Relaxed point defects in MgNb2O4 (Pnnm)

Each is one defect in a periodic cell, named by the atoms that it adds and removes. Nearby atoms may have rearranged, and its site needn't be the most stable one. Unless it was free, the lattice is the bulk crystal's, which may come from another functional.

One interstitial H atom (HMg12Nb24O48, atomic moments summing to 0.9 μB), loosely relaxed in r2SCAN:
85
Lattice="0 -10.0665 0 0 -5.0332 8.7726 -10.6037 0 0" pbc="T T T"
Mg -0.007 -10.063 0.003
O -1.387 -8.569 0.007
O -4.048 -8.392 0.003
Nb -2.573 -6.815 0.003
O -6.557 -6.711 0.005
O -9.218 -6.534 0.009
O -1.391 -3.54 -0.001
O -4.05 -3.349 0.001
Nb -8.052 -3.236 0.02
Nb -2.57 -1.782 0.003
O -6.57 -1.662 0.012
O -9.233 -1.493 0.005
O -1.256 -10.905 1.464
Nb -7.885 -10.798 1.459
Nb -2.732 -9.332 1.467
O -9.367 -9.231 1.457
O -6.707 -9.036 1.451
Mg -5.308 -7.548 1.466
O -3.916 -6.055 1.464
O -1.254 -5.871 1.46
Nb -7.884 -5.763 1.464
Nb -2.732 -4.299 1.462
O -9.364 -4.195 1.468
O -6.704 -4.003 1.473
Mg -5.307 -2.516 1.46
O -3.916 -1.022 1.464
O -9.222 -11.57 2.912
Mg -0.003 -10.075 2.926
O -1.39 -8.574 2.929
O -4.05 -8.381 2.922
Nb -8.052 -8.268 2.902
Nb -2.57 -6.815 2.925
O -6.569 -6.693 2.916
O -9.232 -6.524 2.919
Mg -0.007 -5.028 2.923
O -1.387 -3.536 2.921
O -4.049 -3.359 2.921
Nb -8.043 -3.251 2.931
Nb -2.574 -1.783 2.926
O -6.557 -1.678 2.922
O -6.68 -8.983 4.276
O -3.917 -11.097 4.388
O -1.254 -10.904 4.389
Nb -7.836 -10.79 4.36
Nb -2.738 -9.333 4.389
O -9.351 -9.233 4.374
Mg -5.3 -7.52 4.379
O -3.91 -6.048 4.388
O -1.249 -5.873 4.385
Nb -7.889 -5.768 4.385
Nb -2.721 -4.299 4.386
O -9.365 -4.194 4.391
O -6.698 -4.047 4.372
Mg -5.289 -2.564 4.385
Nb -8.023 -13.335 5.85
O -9.157 -11.508 5.847
H -7.154 -10.054 5.844
Mg 0 -10.059 5.849
O -4.058 -8.384 5.848
Nb -8.048 -8.237 5.847
O -9.233 -6.522 5.849
Mg -0.008 -5.028 5.849
O -4.027 -3.376 5.848
O -6.481 -11.934 5.85
Nb -2.572 -11.851 5.851
O -1.393 -8.573 5.85
Nb -2.572 -6.816 5.851
O -6.553 -6.699 5.85
O -1.381 -3.534 5.85
O -6.697 -14.114 7.327
Mg -5.289 -12.63 7.314
O -3.916 -11.096 7.312
O -1.254 -10.904 7.308
Nb -7.836 -10.787 7.331
Nb -2.737 -9.333 7.313
O -9.351 -9.23 7.326
Mg -5.3 -7.521 7.318
O -3.91 -6.048 7.313
O -1.249 -5.873 7.311
Nb -7.89 -5.767 7.312
Nb -2.72 -4.3 7.314
O -9.367 -4.195 7.309
O -6.68 -8.982 7.416
Nb -8.044 -13.318 8.764
Mg -0.003 -10.074 8.771

One interstitial H atom (HMg24Nb48O96, charge +1), loosely relaxed in r2SCAN:
169
Lattice="0 -10.0665 -8.7726 0 10.0665 -8.7726 10.6037 0 -8.7726" pbc="T T T"
Mg 10.6 0.001 -23.388
O 9.225 1.513 -23.392
O 6.685 -1.006 -21.936
O 9.346 -0.826 -21.929
Nb 7.873 0.75 -21.934
Mg 10.585 -5.024 -20.482
O 9.207 -3.521 -20.466
Nb 8.021 -1.767 -20.469
Mg 10.595 0.003 -20.466
O 9.213 1.508 -20.469
O 6.55 1.695 -20.473
Nb 8.028 3.263 -20.471
Mg 10.597 5.038 -20.464
O 9.356 -5.838 -18.993
Nb 7.859 -4.275 -19.009
Mg 5.298 -2.513 -19.009
O 6.671 -0.998 -19.014
O 9.335 -0.824 -19.004
Nb 2.734 -0.747 -19.01
Nb 7.864 0.753 -19.011
O 3.93 1.008 -19.015
Mg 5.304 2.53 -19.007
O 6.686 4.025 -19.007
O 9.347 4.206 -19.007
Nb 7.872 5.779 -19.006
O 9.268 -8.529 -17.543
Nb 8.029 -6.788 -17.545
Mg 10.553 -4.845 -17.545
O 9.181 -3.475 -17.544
O 6.537 -3.337 -17.544
Nb 8 -1.75 -17.544
O 4.047 -1.686 -17.544
Mg 10.593 0.002 -17.544
O 9.208 1.505 -17.544
Nb 2.608 1.732 -17.544
O 6.547 1.696 -17.544
O 4.021 3.349 -17.544
Nb 8.028 3.263 -17.544
Mg 10.598 5.036 -17.544
O 9.214 6.54 -17.544
Mg 10.601 10.021 -17.545
O 6.686 -6.039 -16.08
O 9.357 -5.839 -16.096
Nb 7.86 -4.275 -16.08
O 3.913 -4.017 -16.079
Mg 5.298 -2.513 -16.079
O 6.671 -0.999 -16.074
O 9.335 -0.824 -16.084
Nb 2.734 -0.746 -16.079
O 1.264 0.831 -16.093
Nb 7.864 0.752 -16.078
O 3.931 1.008 -16.072
Mg 5.305 2.53 -16.081
O 6.686 4.025 -16.081
O 9.347 4.206 -16.081
Nb 7.872 5.779 -16.082
O 9.355 9.239 -16.081
O 6.56 -8.372 -14.626
Nb 8.034 -6.799 -14.62
O 4.042 -6.715 -14.618
Mg 10.585 -5.024 -14.607
O 9.207 -3.521 -14.623
Nb 2.57 -3.256 -14.62
O 6.545 -3.342 -14.616
Nb 8.021 -1.767 -14.62
O 4.044 -1.685 -14.615
O 1.389 -1.498 -14.621
Mg 10.595 0.002 -14.623
O 9.212 1.507 -14.618
O 6.55 1.694 -14.615
Nb 2.574 1.771 -14.615
Nb 8.028 3.262 -14.617
O 4.038 3.351 -14.626
O 1.373 3.527 -14.614
Mg 10.596 5.038 -14.625
O 9.212 6.541 -14.618
O 6.551 6.725 -14.623
Nb 8.029 8.298 -14.622
Mg 5.303 -7.545 -13.161
O 6.686 -6.042 -13.159
O 9.348 -5.857 -13.157
Nb 2.723 -5.776 -13.16
Nb 7.868 -4.286 -13.157
O 1.251 -4.2 -13.157
O 3.907 -4.018 -13.152
Mg 5.301 -2.514 -13.154
O 6.685 -1.006 -13.153
O 9.346 -0.826 -13.159
Nb 2.729 -0.74 -13.156
O 1.254 0.832 -13.159
Nb 7.873 0.751 -13.152
O 3.913 1.018 -13.154
Mg 5.304 2.521 -13.154
O 6.686 4.024 -13.156
O 9.347 4.21 -13.158
Nb 2.723 4.291 -13.156
Nb 7.868 5.781 -13.159
O 1.251 5.866 -13.159
O 3.907 6.048 -13.163
Mg 5.301 7.553 -13.162
Nb 2.573 -8.296 -11.7
O 4.037 -6.716 -11.688
O 1.373 -6.539 -11.702
O 9.212 -3.525 -11.697
Nb 2.564 -3.255 -11.694
O 6.551 -3.342 -11.693
Nb 8.029 -1.769 -11.695
O 4.042 -1.689 -11.691
O 1.387 -1.501 -11.696
Mg 10.601 0 -11.7
O 9.225 1.512 -11.695
O 6.56 1.694 -11.688
Nb 2.569 1.779 -11.695
Nb 8.033 3.266 -11.695
O 4.043 3.352 -11.697
O 1.386 3.536 -11.695
O 6.545 6.725 -11.7
Nb 2.571 6.81 -11.696
O 4.044 8.382 -11.7
Nb 2.694 -5.785 -10.25
O 1.265 -9.237 -10.223
O 1.238 -4.202 -10.234
O 3.897 -4.037 -10.231
Mg 5.302 -2.518 -10.233
O 6.693 -1.004 -10.231
O 9.356 -0.829 -10.235
Nb 2.727 -0.739 -10.233
O 1.252 0.832 -10.233
Nb 7.891 0.753 -10.232
O 3.911 1.018 -10.233
Mg 5.304 2.519 -10.232
O 6.685 4.028 -10.236
Nb 2.728 4.294 -10.232
O 1.254 5.869 -10.234
O 3.913 6.049 -10.236
H 0.364 -7.159 -8.758
O 1.19 -6.619 -8.768
Nb 2.564 -3.262 -8.772
O 6.552 -3.342 -8.772
Nb 8.032 -1.771 -8.771
O 4.041 -1.695 -8.771
O 1.385 -1.506 -8.772
O 6.569 1.695 -8.771
Nb 2.569 1.779 -8.771
O 4.046 3.351 -8.771
O 1.386 3.536 -8.771
Nb 2.576 6.805 -8.771
O 1.395 8.561 -8.771
Nb 2.695 -5.785 -7.292
O 1.238 -4.201 -7.308
O 3.897 -4.036 -7.311
Mg 5.302 -2.518 -7.311
O 6.693 -1.003 -7.313
Nb 2.727 -0.739 -7.31
O 1.252 0.832 -7.31
Nb 7.89 0.754 -7.309
O 3.911 1.018 -7.31
Mg 5.304 2.519 -7.311
Nb 2.727 4.294 -7.311
O 1.254 5.869 -7.309
O 4.042 -1.689 -5.852
Nb 2.565 -3.255 -5.848
O 1.387 -1.501 -5.848
Nb 2.569 1.779 -5.848
O 1.386 3.536 -5.848
Nb 2.729 -0.739 -4.388
O 1.254 0.832 -4.384
O 3.913 1.018 -4.389
O 1.39 -1.498 -2.922

One interstitial H atom (HMg24Nb48O96, charge -1), loosely relaxed in r2SCAN:
169
Lattice="0 -10.0665 -8.7726 0 10.0665 -8.7726 10.6037 0 -8.7726" pbc="T T T"
O 9.219 1.504 -23.401
O 6.697 -1.017 -21.929
O 9.363 -0.835 -21.935
Nb 7.893 0.732 -21.933
O 9.225 -3.535 -20.469
Nb 8.042 -1.779 -20.469
O 9.231 1.502 -20.469
O 6.6 1.642 -20.469
Nb 8.032 3.247 -20.469
Mg 10.596 5.038 -20.469
O 9.356 -5.864 -19.011
Nb 7.879 -4.291 -19.007
Mg 5.292 -2.508 -19.009
O 6.697 -1.017 -19.009
Nb 2.697 -0.755 -19.002
O 9.363 -0.835 -19.003
Nb 7.894 0.732 -19.005
O 3.906 0.933 -18.971
Mg 5.309 2.429 -18.992
O 6.687 3.998 -19.007
O 9.34 4.203 -19.007
Nb 7.857 5.772 -19.008
Nb 2.567 1.789 -17.56
O 4.068 3.355 -17.553
O 9.206 6.531 -17.55
Mg 10.601 -10.058 -17.546
O 9.213 -8.561 -17.548
Nb 8.031 -6.805 -17.548
O 9.22 -3.537 -17.541
O 6.555 -3.346 -17.548
Nb 8.036 -1.78 -17.545
O 4.037 -1.684 -17.549
O 9.219 1.503 -17.537
O 6.564 1.671 -17.537
Nb 8.029 3.254 -17.543
Mg 10.6 5.034 -17.543
O 6.688 -6.048 -16.086
O 9.345 -5.864 -16.082
Nb 7.87 -4.29 -16.084
O 3.902 -3.998 -16.086
Mg 5.287 -2.506 -16.086
O 6.689 -1.016 -16.086
O 9.348 -0.832 -16.079
Nb 2.715 -0.717 -16.094
Nb 7.876 0.739 -16.075
O 1.239 0.852 -16.088
O 3.914 1.028 -16.087
Mg 5.294 2.525 -16.086
O 6.688 4.018 -16.081
O 9.345 4.202 -16.083
Nb 7.87 5.776 -16.082
O 9.348 9.235 -16.086
O 6.564 -8.395 -14.628
Nb 8.029 -6.812 -14.622
O 4.067 -6.71 -14.611
Mg 10.601 -5.033 -14.623
O 9.207 -3.535 -14.615
O 6.548 -3.34 -14.624
Nb 2.542 -3.217 -14.642
Nb 8.028 -1.775 -14.62
O 4.034 -1.64 -14.64
O 1.369 -1.468 -14.628
Mg 0.002 0.019 -14.627
Mg 10.602 0.008 -14.62
O 9.213 1.506 -14.617
O 6.553 1.69 -14.619
Nb 2.569 1.794 -14.629
Nb 8.031 3.261 -14.618
O 4.049 3.362 -14.623
O 1.386 3.542 -14.627
O 9.22 6.529 -14.625
O 6.555 6.721 -14.618
Nb 8.036 8.286 -14.621
Mg 5.307 -7.634 -13.17
O 6.687 -6.068 -13.159
O 9.34 -5.863 -13.158
Nb 7.857 -4.295 -13.158
O 1.251 -4.17 -13.185
O 3.905 -3.886 -13.249
Mg 5.29 -2.459 -13.166
O 6.687 -1.002 -13.161
O 9.341 -0.83 -13.157
Nb 2.717 -0.709 -13.162
Nb 7.872 0.748 -13.155
O 1.244 0.861 -13.162
O 3.912 1.036 -13.161
Mg 5.295 2.53 -13.16
O 6.689 4.023 -13.157
O 9.356 4.202 -13.155
Nb 2.724 4.305 -13.161
Nb 7.879 5.775 -13.159
O 1.238 5.865 -13.16
O 3.911 6.054 -13.16
Mg 5.292 7.558 -13.157
Nb 2.812 -5.697 -13.101
Nb 2.582 -8.334 -11.695
O 4.17 -7.066 -11.692
O 1.467 -6.487 -11.696
H 3.912 -5.181 -11.7
Mg 0.04 -5.023 -11.696
O 9.2 -3.535 -11.697
O 6.539 -3.339 -11.697
Nb 2.558 -3.198 -11.697
Nb 8.023 -1.774 -11.697
O 4.046 -1.634 -11.697
O 1.366 -1.46 -11.697
Mg 0.004 0.019 -11.696
Mg 10.601 0.001 -11.696
O 9.215 1.506 -11.696
O 6.552 1.693 -11.696
Nb 2.568 1.796 -11.696
Nb 8.032 3.262 -11.696
O 4.049 3.362 -11.696
O 1.379 3.542 -11.697
O 6.56 6.722 -11.697
Nb 2.56 6.804 -11.697
O 4.032 8.375 -11.696
Nb 2.815 -5.7 -10.293
O 1.223 -9.24 -10.23
O 1.253 -4.171 -10.209
Mg 5.29 -2.46 -10.227
O 6.687 -1.002 -10.233
O 9.34 -0.83 -10.235
Nb 2.717 -0.709 -10.231
Nb 7.872 0.748 -10.237
O 1.244 0.861 -10.23
O 3.912 1.036 -10.231
Mg 5.295 2.53 -10.233
O 6.689 4.023 -10.236
Nb 2.724 4.305 -10.232
O 1.238 5.865 -10.234
O 3.91 6.054 -10.232
O 3.906 -3.887 -10.145
O 1.405 -6.528 -8.764
Mg 0.021 -5.045 -8.779
O 6.549 -3.34 -8.769
Nb 2.543 -3.218 -8.752
Nb 8.028 -1.775 -8.773
O 4.035 -1.64 -8.753
O 1.37 -1.469 -8.765
Mg 0.002 0.019 -8.766
O 6.553 1.691 -8.774
Nb 2.569 1.794 -8.763
O 4.049 3.362 -8.77
O 1.385 3.541 -8.766
Nb 2.558 6.813 -8.773
O 1.361 8.562 -8.764
Nb 2.732 -5.766 -7.326
O 1.241 -4.201 -7.305
O 3.903 -3.998 -7.307
Mg 5.287 -2.505 -7.308
O 6.689 -1.016 -7.307
Nb 2.716 -0.717 -7.3
Nb 7.875 0.74 -7.317
O 1.239 0.852 -7.305
O 3.914 1.028 -7.305
Mg 5.294 2.525 -7.306
Nb 2.731 4.3 -7.295
O 1.241 5.865 -7.316
O 1.361 -1.505 -5.857
O 1.403 3.538 -5.858
Nb 2.559 -3.253 -5.848
O 4.037 -1.683 -5.844
Nb 2.567 1.789 -5.832
Mg 0.02 5.022 -5.842
Nb 2.697 -0.755 -4.391
O 1.223 0.827 -4.39
O 3.906 0.935 -4.42
O 1.357 -1.523 -2.924
